Relaxed structures: amorphous Al57Y33Hf10 oxynitride with 39% N

A learned potential made each cell by melting and quenching, and DFT then relaxed it at 0 K.

A cell of the glass, with its volume free (Al25Hf4N22O35Y15), relaxed in r2SCAN+rVV10:
101
Lattice="10.9333 0 0 0 10.9333 0 0 0 10.9333" pbc="T T T"
Al 0.546 0.566 0.377
O 5.37 3.566 0.393
N 5.843 6.645 0.359
O 8.585 3.974 0.698
O 0.359 4.773 0.719
O 8.022 9.099 0.817
N 7.21 1.339 0.944
Al 8.84 2.229 1.035
Y 3.244 2.703 0.971
Al 4.264 7.213 1.036
Y 10.305 8.281 1.115
O 4.184 9.088 1.125
Al 1.83 5.772 1.153
O 1.182 2.023 1.455
Y 7.762 6.027 1.724
N 0.591 10.159 1.675
Al 0.281 3.513 2.028
O 2.662 4.525 2.157
O 1.112 7.067 2.2
Y 6.28 9.48 2.277
Y 6.278 3.083 2.41
O 9.838 2.386 2.475
O 4.384 1.949 2.637
N 9.402 7.053 2.746
Y 2.406 8.9 2.772
N 3.807 7.017 2.862
O 6.737 7.527 3.133
Y 0.39 0.687 3.441
O 7.86 4.422 3.406
Al 10.897 6.313 3.44
N 0.237 4.499 3.549
Al 3.538 5.259 3.521
O 7.919 9.796 3.627
N 5.321 4.945 3.929
Al 5.329 6.844 3.876
O 4.769 10.261 3.913
Al 4.916 1.092 4.052
O 6.654 1.511 4.068
O 1.358 9.93 4.393
Y 9.412 3.325 4.626
Y 8.581 7.86 4.654
O 1.643 2.272 4.763
O 9.682 1.172 4.855
Al 6.886 4.776 4.887
Hf 7.984 0.185 5.028
Al 1.257 4.037 4.988
O 2.633 5.212 5.121
O 10.849 7.023 5.085
O 4.362 1.904 5.521
O 5.301 7.551 5.469
O 7.386 6.228 5.87
Al 2.714 1.585 6.01
O 2.752 8.089 5.988
O 9.012 9.623 6.029
N 7.651 3.575 6.055
Al 1.717 9.504 6.052
Y 4.73 9.52 6.067
N 0.024 4.333 6.373
O 2.942 10.791 6.364
Al 2.97 6.411 6.533
N 6.59 0.015 6.609
Al 0.118 6.217 6.628
Y 6.155 2.235 6.85
Al 5.973 6.777 7.004
N 0.632 9.893 7.45
O 4.4 6.027 7.466
Al 9.775 10.167 7.498
N 2.035 2.186 7.631
O 9.691 6.766 7.604
Y 8.456 4.848 7.697
N 1.613 6.073 7.822
O 6.09 8.42 7.825
O 10.079 1.041 7.918
Al 0.943 0.744 8.142
Al 6.995 9.942 8.074
Hf 1.032 4.041 8.219
O 4.98 3.033 8.523
O 6.697 5.885 8.492
O 7.634 2.335 8.877
O 2.886 8.649 8.945
N 8.739 9.387 8.873
Al 3.353 2.378 8.953
Al 9.4 2.149 9.14
N 10.14 3.861 9.138
Al 9.827 7.638 9.128
Al 1.265 9.417 9.13
Al 2.049 7.089 9.394
O 2.625 3.801 9.723
Y 4.752 5.16 9.676
N 6.299 10.641 9.685
N 1.497 0.156 9.804
Y 7.073 7.613 9.861
N 0.48 7.985 9.923
Y 4.004 10.129 10.132
Hf 6.016 1.913 10.202
N 4.031 1.346 10.302
N 9.009 6.572 10.473
Al 9.779 4.886 10.649
Hf 8.146 10.692 10.634
N 9.757 1.202 10.725
N 2.987 6.414 10.83

A cell of the glass, with its volume free (Al24Hf5N22O34Y14), relaxed in r2SCAN+rVV10:
99
Lattice="10.7414 0 0 0 10.7414 0 0 0 10.7414" pbc="T T T"
Al 4.076 0.646 0.07
O 6.212 5.276 0.192
Y 6.254 2.838 0.443
Al 0.676 0.513 0.476
O 3.027 8.21 0.55
Y 2.227 3.217 0.555
O 2.345 5.44 0.572
O 2.456 0.906 0.788
O 0.894 9.429 1.147
O 4.379 3.649 1.219
Y 4.38 6.254 1.182
O 9.697 6.787 1.199
O 0.267 4.266 1.337
Al 0.752 6.032 1.284
N 5.375 0.338 1.4
O 8.698 10.098 1.412
N 8.212 3.679 1.568
Y 7.68 5.938 1.847
O 10.617 1.269 1.977
N 6.168 7.66 2.202
Al 5.323 9.328 2.2
Al 2.178 8.655 2.295
Al 9.057 0.646 2.581
Y 10.118 8.671 2.578
N 1.331 7.044 2.741
O 2.439 2.842 2.755
Al 4.043 3.576 2.964
O 3.715 9.254 2.955
Al 6.029 0.924 3.084
Y 2.754 0.683 3.345
N 7.719 1.589 3.399
Y 0.43 3.196 3.391
Al 7.946 3.39 3.388
N 4.012 5.366 3.415
O 1.305 9.712 3.587
O 8.638 7.42 3.693
N 4.914 2.212 3.846
O 6.997 4.833 3.777
Al 6.995 8.154 3.803
N 6.236 9.914 3.924
Al 2.424 6.13 4.001
O 9.397 10.309 3.979
O 9.333 3.664 4.593
N 1.225 4.917 4.72
O 1.144 1.537 4.781
Y 10.142 6.323 5.012
Y 5.445 5.501 5.065
O 6.322 7.46 5.309
Y 7.747 0.328 5.42
O 3.19 7.198 5.391
Y 4.518 9.065 5.355
Y 0.222 10.215 5.454
N 3.574 0.347 5.6
Al 4.68 1.886 5.637
O 0.563 8.035 5.768
Al 2.263 1.495 6.169
Al 9.528 3.068 6.262
Al 1.794 4.295 6.338
N 3.308 3.05 6.491
O 9.297 1.394 6.583
Al 1.938 7.467 6.678
O 8.964 9.628 6.66
N 6.16 1.64 6.798
O 9.12 6.446 6.811
O 0.338 3.437 7.055
O 8.182 3.876 7.085
O 1.752 5.813 7.275
Y 7.627 8.067 7.391
N 1.291 0.838 7.546
N 5.478 9.118 7.495
Al 6.911 2.957 7.924
Al 8.597 5.331 8.033
O 5.48 4.07 8.136
N 2.318 8.403 8.239
Hf 5.64 0.331 8.321
Al 3.939 3.106 8.335
O 7.047 6.157 8.32
Al 2.116 10.247 8.43
Y 9.563 0.055 8.49
Al 0.947 2.463 8.495
N 2.311 3.689 9.046
Hf 4.347 8.328 9.019
N 7.41 0.187 9.244
Al 5.772 5.464 9.231
Hf 2.232 5.757 9.259
N 4.163 6.282 9.305
O 3.675 10.328 9.383
O 7.708 3.021 9.527
N 9.576 5.224 9.546
N 8.786 8.42 9.509
N 4.729 1.892 9.552
O 0.811 10.114 9.668
N 0.017 1.965 10.026
Al 9.689 6.959 10.119
O 0.755 7.045 10.24
Al 1.533 8.622 10.381
O 5.677 8.679 10.452
Hf 7.489 9.475 10.633
Hf 9.448 3.538 10.671

A cell of the glass, with its volume free (Al26Hf4N22O35Y14), relaxed in r2SCAN+rVV10:
101
Lattice="10.8714 0 0 0 10.8714 0 0 0 10.8714" pbc="T T T"
Al 2.246 0.831 0.055
N 10.066 8.754 0.236
O 8.8 0.772 0.346
O 5.446 5.748 0.337
O 6.649 9.968 0.309
O 8.255 3.448 0.413
Al 0.885 5.912 0.409
N 2.32 7.057 0.398
O 1.585 10.078 0.47
Al 7.126 0.695 0.861
O 3.043 1.419 1.511
Y 5.655 8.32 1.502
Y 1.655 3.358 1.56
Al 4.809 5.163 1.935
O 5.664 3.619 2.018
O 0.605 5.597 2.119
Y 10.673 10.014 2.137
Y 8.891 2.82 2.411
O 7.032 1.27 2.47
O 3.263 4.505 2.54
O 7.456 7.668 2.58
Y 9.459 6.548 2.687
O 4.319 9.677 2.68
Al 3.307 0.307 2.856
O 4.811 6.643 2.871
Y 2.259 6.854 3.045
O 0.193 2.908 3.077
N 8.352 4.79 3.321
O 9.671 0.773 3.462
N 0.196 8.32 3.537
N 1.586 10.827 3.633
Hf 5.853 2.408 3.678
N 4.356 1.09 4.208
Al 3.24 4.16 4.318
Y 6.628 6.552 4.278
Hf 0.539 1.53 4.425
O 7.778 2.469 4.63
O 4.944 3.938 4.763
Al 1.452 9.245 4.776
Al 8.56 0.736 4.938
N 2.211 5.49 4.867
Y 4.617 9.646 4.909
O 2.256 2.763 5.046
Al 8.429 4.213 5.032
N 2.937 8.243 5.025
Al 9.917 8.442 4.993
O 8.75 9.763 4.995
O 8.927 7.025 5.064
O 6.942 0.228 5.832
Al 3.401 1.521 5.765
N 6.104 8.243 5.766
O 7.183 5.161 5.923
Al 2.894 6.693 6.039
N 9.99 1.332 6.124
Al 7.463 9.364 6.167
N 9.718 4.311 6.341
N 0.259 8.88 6.315
Y 1.066 4.466 6.498
N 2.143 0.312 6.552
O 4.484 6.219 6.729
N 4.685 1.983 7.041
Y 5.694 4.21 7.106
Hf 0.171 10.768 7.146
Al 6.38 1.212 7.2
Y 8.615 6.362 7.194
Al 9.246 2.795 7.291
Al 5.152 7.819 7.311
O 7.462 2.567 7.419
N 1.863 6.339 7.566
O 8.148 8.662 7.599
O 4.406 9.467 7.726
Al 0.814 7.785 7.812
Al 2.865 10.283 8.021
O 1.971 3.051 8.071
O 6.668 0.04 8.5
Al 3.58 2.372 8.48
O 10.186 7.199 8.622
O 5.301 7.172 8.934
N 1.692 9.077 8.9
N 9.946 3.057 9.025
N 7.449 5.04 9.045
N 10.214 10.846 9.006
O 4.473 3.824 9.108
N 3.313 0.742 9.395
Y 3.215 5.791 9.382
Al 0.905 3.199 9.506
Y 8.253 9.689 9.546
Hf 5.142 10.645 9.772
Al 6.535 6.399 9.852
Al 8.946 4.356 9.951
Al 0.322 9.674 10.021
Al 9.982 1.466 10.091
Al 9.487 7.279 10.257
O 7.738 7.565 10.31
N 1.671 4.507 10.467
Al 2.57 8.68 10.62
O 5.851 1.445 10.738
Y 6.159 3.567 10.658
O 4.234 9.147 10.716
N 0.755 1.86 10.826
O 9.914 5.69 10.856

A cell of the glass, with its volume free (Al24Hf5N22O34Y14), relaxed in r2SCAN+rVV10:
99
Lattice="11.012 0 0 0 11.012 0 0 0 11.012" pbc="T T T"
O 8.041 8.082 0.016
Al 8.269 3.816 0.246
N 6.276 0.133 0.299
Al 0.286 2.901 0.268
N 9.555 10.222 0.266
Al 6.372 1.969 0.501
O 1.618 6.178 0.493
Y 1.583 8.722 0.637
O 7.516 5.35 0.667
O 4.274 5.567 0.84
N 4.715 2.477 0.99
N 3.849 8.537 1.088
O 10.528 7.786 1.394
Y 4.198 10.961 1.366
O 7.766 2.598 1.45
Hf 10.555 0.4 1.588
Al 2.712 5.492 1.646
Y 7.649 9.833 1.566
O 10.935 2.436 1.965
N 1.196 10.417 2.016
O 2.259 3.859 2.105
Y 6.105 5.181 2.435
Al 3.694 2.81 2.456
O 9.036 0.11 2.943
Al 9.891 7.581 2.977
O 3.32 1.231 3.096
N 5.65 9.908 3.137
O 2.752 6.275 3.233
Y 4.007 8.151 3.241
O 8.31 8.361 3.27
Y 0.427 4.108 3.403
O 5.882 7.076 3.523
O 10.001 5.876 3.615
Y 8.142 2.096 3.658
O 4.336 3.999 3.652
Y 1.793 0.012 3.994
Al 6.728 8.559 4.041
N 7.262 4.274 4.059
O 10.8 8.406 4.221
O 6.235 1.61 4.537
Al 3.184 5.137 4.567
N 9.86 3.303 4.721
Al 8.829 4.874 4.664
O 2.751 9.232 4.694
Al 5.766 10.946 4.696
Y 9.421 9.837 5.262
O 0.231 0.571 5.355
N 1.573 4.732 5.355
Y 5.723 3.672 5.506
N 6.931 9.655 5.543
Y 0.066 6.768 5.641
O 4.359 5.506 5.765
O 8.718 0.904 5.87
O 4.374 0.113 5.984
O 8.935 5.899 6.086
Hf 10.348 2.128 6.237
Al 3.31 9.637 6.267
O 4.393 8.417 6.881
N 10.318 8.446 6.97
Al 6.108 9.024 7.045
Al 1.623 4.508 7.212
Al 7.977 1.161 7.421
O 6.306 1.886 7.405
Al 7.682 6.036 7.358
O 6.756 7.484 7.419
N 6.397 4.721 7.496
Al 4.881 0.826 7.584
O 0.622 3.026 7.665
N 2.21 9.966 7.693
N 8.819 2.839 7.778
Y 4.705 6.302 7.768
N 0.327 5.792 7.908
Al 0.439 9.413 8.053
Al 7.075 3.316 8.335
O 10.876 0.028 8.408
Al 10.123 7.217 8.362
N 5.454 10.248 8.416
N 2.913 4.916 8.512
O 3.774 1.771 8.55
Hf 9.975 4.306 8.677
N 8.179 0.101 8.82
N 8.71 6.077 8.937
Y 1.651 1.167 9.072
Hf 3.589 9.469 9.082
Hf 1.7 6.275 9.509
N 3.225 7.557 9.537
N 0.125 8.183 9.637
Al 6.705 10.68 9.646
Al 9.712 0.194 9.737
O 5.791 6.803 9.978
O 6.922 3.072 10.099
Y 3.876 3.463 10.07
Al 7.488 6.563 10.34
O 2.711 10.621 10.449
O 1.861 2.92 10.49
O 10.849 1.308 10.613
N 9.98 3.979 10.639
Al 4.398 7.17 10.981
Al 9.78 8.443 10.958

A cell of the glass, with its volume free (Al25Hf4N22O35Y15), relaxed in r2SCAN+rVV10:
101
Lattice="10.8881 0 0 0 10.8881 0 0 0 10.8881" pbc="T T T"
Al 0.796 3.616 0.005
N 0.205 5.401 0.003
O 7.393 1.228 0.208
Al 3.86 4.459 0.212
N 6.621 6.488 0.235
O 3.654 0.952 0.337
O 4.79 8.884 0.322
Al 1.717 6.409 0.615
Al 7.631 7.981 0.554
Al 8.138 10.483 0.609
Al 0.014 0.779 0.679
N 10.332 2.558 0.747
Y 2.652 9.821 0.779
N 2.45 3.389 0.87
Y 9.016 4.676 0.925
N 9.897 10.187 0.973
N 9.228 7.247 1.295
Al 2.786 1.788 1.719
O 4.754 4.531 1.68
Al 7.25 1.88 1.936
N 7.253 9.468 1.918
N 1.363 0.655 1.987
Al 5.427 8.993 2.083
O 2.09 6.433 2.288
O 7.39 3.574 2.421
Hf 9.789 8.832 2.434
O 8.586 1.009 2.697
N 3.83 9.827 2.669
O 6.104 1.016 2.928
O 9.729 4.508 3.034
Hf 5.831 5.524 3.012
Y 10.447 2.23 3.08
Y 2.866 4.469 3.101
N 5.287 7.514 3.161
O 0.838 8.953 3.213
O 3.427 2.042 3.368
Al 1.35 10.605 3.587
Al 7.606 10.637 3.681
Y 2.848 7.811 3.837
Al 8.288 3.971 3.921
Hf 4.512 0.389 3.956
O 1.136 3.424 4.111
O 8.779 9.167 4.237
N 4.544 5.025 4.348
O 7.373 5.294 4.495
O 0.214 0.689 4.555
O 6.087 9.914 4.654
Y 0.02 5.25 4.775
O 1.957 6.023 4.835
Al 5.615 8.153 4.842
O 2.603 10.693 4.89
O 8.156 0.613 5.24
O 9.182 3.179 5.192
Y 2.056 2.014 5.441
Al 8.47 8.191 5.719
O 9.879 7.12 5.807
O 4.69 1.141 5.961
N 4.091 8.071 5.992
N 6.806 7.453 6.139
Al 7.04 5.547 6.236
Y 3.698 5.681 6.247
Y 9.982 0.114 6.38
Y 6.689 0.192 6.641
O 2.906 3.543 6.801
O 0.132 4.123 6.88
Al 9.341 3.428 6.982
O 8.348 9.434 7.05
Y 3.256 10.376 7.126
O 1.14 0.88 7.177
N 5.657 4.852 7.229
Al 5.417 8.07 7.334
N 8.464 5.009 7.369
Y 4.897 2.825 7.602
Y 10.341 6.257 7.738
Al 1.635 4.168 7.881
N 1.797 6.001 7.894
O 5.414 9.761 7.865
N 9.475 1.876 8.144
O 10.439 9.557 8.318
O 6.64 1.496 8.492
O 3.817 1.101 8.651
Al 0.406 1.574 8.665
O 4.923 7.227 8.816
Al 8.797 9.027 8.767
N 2.608 9.326 8.904
Hf 2.757 7.302 9.034
Y 6.9 5.318 9.077
N 1.465 2.956 9.247
O 9.267 7.337 9.298
Al 0.883 9.53 9.417
Al 8.056 2.102 9.451
O 4.387 3.478 9.734
Y 5.488 10.782 9.834
Al 3.106 2.173 9.912
O 0.804 0.364 10.003
O 7.896 3.724 10.099
N 7.59 9.441 10.057
N 1.089 8.036 10.634
N 3.4 6.221 10.713
Al 10.342 7.124 10.742
Al 5.023 7.176 10.664

A cell of the glass, with its volume free (Al26Hf4N23O35Y15), relaxed in r2SCAN+rVV10:
103
Lattice="10.8738 0 0 0 10.8738 0 0 0 10.8738" pbc="T T T"
Y 0.172 0.075 0.019
Al 8.301 9.56 0.336
O 3.213 4.478 0.603
Y 8.904 6.266 0.618
N 6.992 10.865 0.65
O 5.731 3.793 0.656
Al 3.907 6.125 0.739
O 2.361 7.055 0.735
O 7.516 8.027 0.695
O 8.505 2.789 0.858
N 0.039 4.51 0.859
O 10.722 7.22 1.346
N 1.636 10.018 1.4
O 3.657 1.836 1.541
Al 1.051 5.918 1.488
N 4.613 8.84 1.621
O 9.465 10.102 1.604
Al 10.104 3.215 1.788
Al 2.79 8.641 1.778
O 10.822 1.624 1.948
Y 5.182 0.172 2.092
O 7.522 5.729 2.109
Hf 7.122 3.745 2.208
Y 8.382 0.96 2.293
O 4.429 6.035 2.454
Y 4.153 3.799 2.552
Y 1.913 0.839 2.723
Y 6.261 7.486 2.651
N 6.296 2.004 2.92
Y 10.699 8.833 2.872
O 1.631 5.469 3.084
O 8.942 3.266 3.157
O 2.144 8.21 3.44
O 8.362 8.406 3.703
O 6.139 4.37 3.99
O 9.694 5.719 4.023
N 6.329 10.269 3.997
Al 0.407 5.111 4.305
N 3.531 10.537 4.336
N 0.544 10.579 4.256
O 0.478 3.303 4.511
Al 6.504 1.202 4.578
O 3.452 3.768 4.56
Y 3.165 6.418 4.6
N 8.495 0.832 4.672
O 5.238 7.639 4.749
Al 2.023 9.501 4.746
Al 7.954 9.859 4.726
Al 9.002 7.161 4.811
Al 4.957 9.433 4.82
Hf 10.514 1.297 4.986
Y 8.347 4.236 5.147
O 10.509 8.054 5.073
Al 5.217 3.842 5.434
O 1.987 1.58 5.534
Al 2.028 3.337 5.51
Al 3.635 0.893 5.744
N 5.213 1.891 5.841
N 1.213 5.711 5.841
N 7.795 6.327 5.886
Al 5.983 6.554 6.092
N 4.56 5.39 6.288
Al 0.719 7.464 6.327
N 2.279 8.52 6.301
O 7.976 9.299 6.393
O 6.767 3.759 6.605
O 5.073 9.603 6.596
O 10.289 1.042 6.996
N 9.745 4.024 7.007
N 2.124 3.563 7.324
O 3.27 0.334 7.411
Al 0.647 4.704 7.368
Al 6.567 9.134 7.447
Al 3.428 9.46 7.415
Al 3.534 4.694 7.698
O 5.969 7.409 7.706
Hf 5.907 2.463 7.845
Al 9.431 2.386 7.873
Y 8.793 5.908 7.915
N 10.532 7.525 7.871
Y 1.489 1.395 8.043
Y 9.709 9.652 7.977
O 2.962 6.196 8.464
Al 4.495 6.993 8.681
N 7.726 1.977 8.752
N 4.828 3.919 8.889
O 0.909 10.276 8.898
O 3.772 8.634 8.954
N 7.068 9.81 9.009
O 0.566 5.218 9.108
Y 1.379 7.522 9.321
N 10.284 2.484 9.521
O 5.19 1.332 9.62
Al 6.856 0.581 9.771
N 7.905 4.926 9.827
O 2.032 2.471 10.012
Al 8.566 3.17 10.012
Al 0.632 3.732 10.14
Al 6.051 4.895 10.071
O 9.635 9.43 10.089
N 5.167 6.506 10.331
Hf 3.939 2.758 10.503
Y 5.604 8.796 10.506
